Relaxed structures: P4/nmm HfSiS(001) on R-3m KErS2(10-14)

11 cells of HfSiS(001) on 4 of KErS2(10-14), with [210] along [1-210]; the film is strained by +2.9% and −2.1% in the plane and +0.0% along its normal. The learned potential PET-MAD placed the film on the substrate, for up to three pairs of terminations. DFT then relaxed up to 6 Å on each side of the interface, with the rest of the substrate held and the rest of the film rigid, and the same atoms of each slab alone.

The interface (28 Er, 44 Hf, 28 K, 100 S and 44 Si atoms), relaxed in r2SCAN+rVV10:
244
Lattice="-7.9591 0 0 -3.9795 -17.1939 0 0 0 48" pbc="T T F"
K -7.953 -11.162 6.52
K -3.974 -11.162 6.52
S -9.946 -8.697 6.517
S -5.966 -8.697 6.517
K -7.953 -2.565 6.52
K -3.974 -2.565 6.52
S -5.966 -0.1 6.517
S -1.987 -0.1 6.517
Er -7.959 -15.551 6.909
Er -3.979 -15.551 6.909
S -9.947 -13.631 6.875
S -5.967 -13.631 6.875
Er -7.959 -6.954 6.909
Er -3.979 -6.954 6.909
S -5.967 -5.034 6.875
S -1.988 -5.034 6.875
S -7.958 -15.435 9.559
S -3.979 -15.435 9.559
Er -9.949 -13.513 9.626
Er -5.97 -13.513 9.626
K -9.947 -9.281 9.628
K -5.967 -9.281 9.628
S -7.958 -6.838 9.559
S -3.979 -6.838 9.559
Er -5.97 -4.916 9.626
Er -1.99 -4.916 9.626
K -5.967 -0.684 9.628
K -1.988 -0.684 9.628
S -7.959 -11.663 9.804
S -3.98 -11.663 9.804
S -7.959 -3.066 9.804
S -3.98 -3.066 9.804
S -9.949 -13.522 12.409
S -5.969 -13.522 12.409
S -5.969 -4.925 12.409
S -1.99 -4.925 12.409
K -7.959 -15.966 12.595
K -3.98 -15.966 12.595
Er -7.959 -11.667 12.595
Er -3.98 -11.667 12.595
K -7.959 -7.369 12.595
K -3.979 -7.369 12.595
Er -7.959 -3.07 12.595
Er -3.979 -3.07 12.595
S -9.949 -9.812 12.781
S -5.969 -9.812 12.781
S -5.969 -1.215 12.781
S -1.99 -1.215 12.781
S -7.959 -11.68 15.321
S -3.979 -11.68 15.321
S -7.959 -3.083 15.321
S -3.979 -3.083 15.321
K -9.949 -14.123 15.507
K -5.969 -14.123 15.507
Er -9.949 -9.825 15.507
Er -5.969 -9.825 15.507
K -5.969 -5.526 15.507
K -1.99 -5.526 15.507
Er -5.969 -1.228 15.507
Er -1.99 -1.228 15.507
S -7.959 -16.567 15.694
S -3.98 -16.567 15.694
S -7.959 -7.97 15.694
S -3.98 -7.97 15.694
S -9.949 -9.838 18.234
S -5.969 -9.838 18.234
S -5.969 -1.241 18.234
S -1.99 -1.241 18.234
Er -7.959 -16.58 18.42
Er -3.98 -16.58 18.42
K -7.959 -12.281 18.42
K -3.979 -12.281 18.42
Er -7.959 -7.983 18.42
Er -3.979 -7.983 18.42
K -7.959 -3.684 18.42
K -3.979 -3.684 18.42
S -9.949 -14.725 18.606
S -5.969 -14.725 18.606
S -5.969 -6.128 18.606
S -1.99 -6.128 18.606
S -7.966 -16.58 21.167
S -3.974 -16.59 21.164
S -7.958 -7.987 21.169
S -3.984 -7.984 21.168
Er -9.956 -14.741 21.341
Er -5.963 -14.75 21.346
K -9.955 -10.408 21.321
Er -5.972 -6.14 21.342
K -5.963 -1.817 21.326
K -5.971 -10.402 21.401
Er -1.989 -6.149 21.354
K -2.007 -1.798 21.396
S -7.954 -12.864 21.48
S -3.99 -12.864 21.474
S -7.979 -4.254 21.483
S -3.97 -4.274 21.482
S -5.951 -14.7 24.042
S -5.982 -6.079 24.038
S -9.95 -14.661 24.062
Er -7.978 -12.831 24.104
Er -3.984 -12.801 24.137
S -1.967 -6.068 24.08
Er -7.978 -4.178 24.123
Er -3.997 -4.238 24.135
S -9.998 -11.024 24.345
K -7.979 -17.139 24.413
K -3.992 -17.12 24.371
K -7.985 -8.53 24.42
K -3.982 -8.537 24.369
S -5.995 -2.47 24.353
S -6.021 -11.124 24.573
S -2.077 -2.447 24.562
S -3.868 -12.653 27.223
S -3.569 -4.795 27.215
S -10.404 -15.778 27.311
S -7.194 -14.151 27.263
S -8.552 -11.03 27.34
S -5.299 -9.408 27.319
S -2.068 -7.937 27.279
S -6.808 -6.38 27.328
S -8.177 -3.291 27.268
S -4.931 -1.601 27.343
S -1.694 -0.066 27.278
Hf -6.229 -11.809 28.22
Hf -2.601 -2.438 28.2
Hf -8.043 -16.507 28.312
Hf -4.789 -14.957 28.27
Hf -9.487 -13.387 28.281
Hf -2.959 -10.259 28.26
Hf -7.672 -8.701 28.318
Hf -4.431 -7.132 28.297
Hf -9.126 -5.584 28.268
Hf -5.87 -4.007 28.274
Hf -7.298 -0.887 28.296
Si -4.061 -16.515 30.411
Si -6.41 -15.725 30.392
Si -8.766 -14.943 30.417
Si -11.12 -14.169 30.384
Si -5.51 -13.379 30.391
Si -7.853 -12.601 30.38
Si -10.211 -11.825 30.406
Si -4.598 -11.044 30.37
Si -6.942 -10.269 30.412
Si -9.305 -9.484 30.395
Si -3.692 -8.701 30.41
Si -6.047 -7.913 30.404
Si -8.406 -7.133 30.418
Si -2.796 -6.348 30.385
Si -5.146 -5.564 30.412
Si -7.5 -4.791 30.386
Si -1.893 -4.004 30.387
Si -4.231 -3.222 30.372
Si -6.587 -2.45 30.414
Si -0.984 -1.671 30.373
Si -3.323 -0.889 30.404
Si -5.684 -0.102 30.402
Hf -10.39 -15.731 32.547
Hf -7.134 -14.168 32.547
Hf -3.878 -12.605 32.547
Hf -8.581 -11.042 32.547
Hf -5.325 -9.479 32.547
Hf -2.069 -7.916 32.547
Hf -6.772 -6.353 32.547
Hf -3.516 -4.789 32.547
Hf -8.219 -3.226 32.547
Hf -4.963 -1.663 32.547
Hf -1.707 -0.1 32.547
S -8.038 -16.513 33.432
S -4.782 -14.95 33.432
S -9.485 -13.387 33.432
S -6.229 -11.824 33.432
S -2.973 -10.261 33.432
S -7.676 -8.697 33.432
S -4.42 -7.134 33.432
S -9.123 -5.571 33.432
S -5.867 -4.008 33.432
S -2.611 -2.445 33.432
S -7.314 -0.882 33.432
S -10.389 -15.732 35.363
S -7.133 -14.169 35.363
S -3.877 -12.606 35.363
S -8.58 -11.043 35.363
S -5.324 -9.48 35.363
S -2.068 -7.917 35.363
S -6.772 -6.354 35.363
S -3.516 -4.791 35.363
S -8.219 -3.228 35.363
S -4.963 -1.665 35.363
S -1.707 -0.102 35.363
Hf -8.038 -16.515 36.249
Hf -4.782 -14.952 36.249
Hf -9.485 -13.389 36.249
Hf -6.229 -11.826 36.249
Hf -2.973 -10.263 36.249
Hf -7.676 -8.7 36.249
Hf -4.42 -7.136 36.249
Hf -9.123 -5.573 36.249
Hf -5.867 -4.01 36.249
Hf -2.611 -2.447 36.249
Hf -7.315 -0.884 36.249
Si -4.063 -16.515 38.385
Si -6.413 -15.731 38.367
Si -8.766 -14.952 38.385
Si -11.116 -14.168 38.367
Si -5.51 -13.389 38.385
Si -7.86 -12.605 38.367
Si -10.213 -11.826 38.385
Si -4.604 -11.041 38.367
Si -6.957 -10.263 38.385
Si -9.307 -9.479 38.367
Si -3.701 -8.7 38.385
Si -6.051 -7.915 38.367
Si -8.404 -7.136 38.385
Si -2.795 -6.352 38.367
Si -5.148 -5.573 38.385
Si -7.498 -4.789 38.367
Si -1.892 -4.01 38.385
Si -4.242 -3.226 38.367
Si -6.595 -2.447 38.385
Si -0.986 -1.663 38.367
Si -3.339 -0.884 38.385
Si -5.689 -0.1 38.367
Hf -10.392 -15.732 40.496
Hf -7.136 -14.169 40.496
Hf -3.88 -12.606 40.496
Hf -8.583 -11.043 40.496
Hf -5.327 -9.48 40.496
Hf -2.071 -7.917 40.496
Hf -6.774 -6.354 40.496
Hf -3.518 -4.79 40.496
Hf -8.221 -3.227 40.496
Hf -4.965 -1.664 40.496
Hf -1.709 -0.101 40.496
S -8.04 -16.514 41.468
S -4.784 -14.951 41.468
S -9.488 -13.388 41.468
S -6.231 -11.825 41.468
S -2.975 -10.262 41.468
S -7.679 -8.699 41.468
S -4.423 -7.136 41.468
S -9.126 -5.572 41.468
S -5.87 -4.009 41.468
S -2.614 -2.446 41.468
S -7.317 -0.883 41.468

The strained slab of P4/nmm HfSiS(001) alone (44 Hf, 44 S and 44 Si atoms), relaxed in r2SCAN+rVV10:
132
Lattice="-7.9591 0 0 -3.9795 -17.1939 0 0 0 28" pbc="T T F"
S -10.395 -15.734 6.88
S -7.139 -14.171 6.88
S -3.883 -12.608 6.88
S -8.586 -11.045 6.88
S -5.33 -9.482 6.88
S -2.074 -7.919 6.88
S -6.777 -6.356 6.88
S -3.521 -4.793 6.88
S -8.224 -3.23 6.88
S -4.968 -1.667 6.88
S -1.712 -0.103 6.88
Hf -8.043 -16.516 7.873
Hf -4.787 -14.953 7.873
Hf -9.491 -13.39 7.873
Hf -6.235 -11.826 7.873
Hf -2.979 -10.264 7.873
Hf -7.682 -8.7 7.873
Hf -4.426 -7.137 7.873
Hf -9.129 -5.574 7.873
Hf -5.873 -4.011 7.873
Hf -2.617 -2.448 7.873
Hf -7.32 -0.885 7.873
Si -4.064 -16.516 10.008
Si -6.415 -15.735 9.987
Si -8.767 -14.953 10.008
Si -11.119 -14.171 9.987
Si -5.511 -13.39 10.008
Si -7.863 -12.608 9.987
Si -10.214 -11.827 10.008
Si -4.607 -11.045 9.987
Si -6.958 -10.264 10.008
Si -9.31 -9.482 9.987
Si -3.702 -8.7 10.008
Si -6.054 -7.919 9.987
Si -8.405 -7.137 10.008
Si -2.798 -6.356 9.987
Si -5.149 -5.574 10.008
Si -7.501 -4.793 9.987
Si -1.893 -4.011 10.008
Si -4.245 -3.23 9.987
Si -6.596 -2.448 10.008
Si -0.989 -1.667 9.987
Si -3.34 -0.885 10.008
Si -5.692 -0.104 9.987
Hf -10.395 -15.735 12.146
Hf -7.139 -14.172 12.146
Hf -3.883 -12.609 12.146
Hf -8.586 -11.046 12.146
Hf -5.33 -9.482 12.146
Hf -2.074 -7.919 12.146
Hf -6.777 -6.356 12.146
Hf -3.521 -4.793 12.146
Hf -8.224 -3.23 12.146
Hf -4.968 -1.667 12.146
Hf -1.712 -0.104 12.146
S -8.043 -16.517 13.031
S -4.787 -14.954 13.031
S -9.49 -13.39 13.031
S -6.234 -11.827 13.031
S -2.978 -10.264 13.031
S -7.681 -8.701 13.031
S -4.425 -7.138 13.031
S -9.128 -5.575 13.031
S -5.872 -4.012 13.031
S -2.616 -2.449 13.031
S -7.319 -0.886 13.031
S -10.394 -15.736 14.963
S -7.138 -14.173 14.963
S -3.882 -12.61 14.963
S -8.585 -11.047 14.963
S -5.33 -9.484 14.963
S -2.074 -7.921 14.963
S -6.777 -6.358 14.963
S -3.521 -4.795 14.963
S -8.224 -3.232 14.963
S -4.968 -1.669 14.963
S -1.712 -0.106 14.963
Hf -8.043 -16.519 15.848
Hf -4.787 -14.956 15.848
Hf -9.49 -13.393 15.848
Hf -6.234 -11.829 15.848
Hf -2.978 -10.266 15.848
Hf -7.681 -8.703 15.848
Hf -4.425 -7.14 15.848
Hf -9.129 -5.577 15.848
Hf -5.872 -4.014 15.848
Hf -2.616 -2.451 15.848
Hf -7.32 -0.888 15.848
Si -4.068 -16.519 17.985
Si -6.418 -15.735 17.967
Si -8.771 -14.956 17.985
Si -11.121 -14.171 17.967
Si -5.515 -13.393 17.985
Si -7.865 -12.608 17.967
Si -10.218 -11.83 17.985
Si -4.609 -11.045 17.967
Si -6.962 -10.267 17.985
Si -9.312 -9.482 17.967
Si -3.706 -8.703 17.985
Si -6.056 -7.919 17.967
Si -8.409 -7.14 17.985
Si -2.8 -6.356 17.967
Si -5.153 -5.577 17.985
Si -7.503 -4.793 17.967
Si -1.897 -4.014 17.985
Si -4.247 -3.23 17.967
Si -6.6 -2.451 17.985
Si -0.991 -1.667 17.967
Si -3.344 -0.888 17.985
Si -5.694 -0.104 17.967
Hf -10.397 -15.736 20.096
Hf -7.141 -14.173 20.096
Hf -3.885 -12.61 20.096
Hf -8.588 -11.046 20.096
Hf -5.332 -9.483 20.096
Hf -2.076 -7.92 20.096
Hf -6.779 -6.357 20.096
Hf -3.523 -4.794 20.096
Hf -8.226 -3.231 20.096
Hf -4.97 -1.668 20.096
Hf -1.714 -0.105 20.096
S -8.045 -16.518 21.068
S -4.789 -14.955 21.068
S -9.492 -13.392 21.068
S -6.237 -11.829 21.068
S -2.981 -10.265 21.068
S -7.684 -8.702 21.068
S -4.428 -7.139 21.068
S -9.131 -5.576 21.068
S -5.875 -4.013 21.068
S -2.619 -2.45 21.068
S -7.322 -0.887 21.068
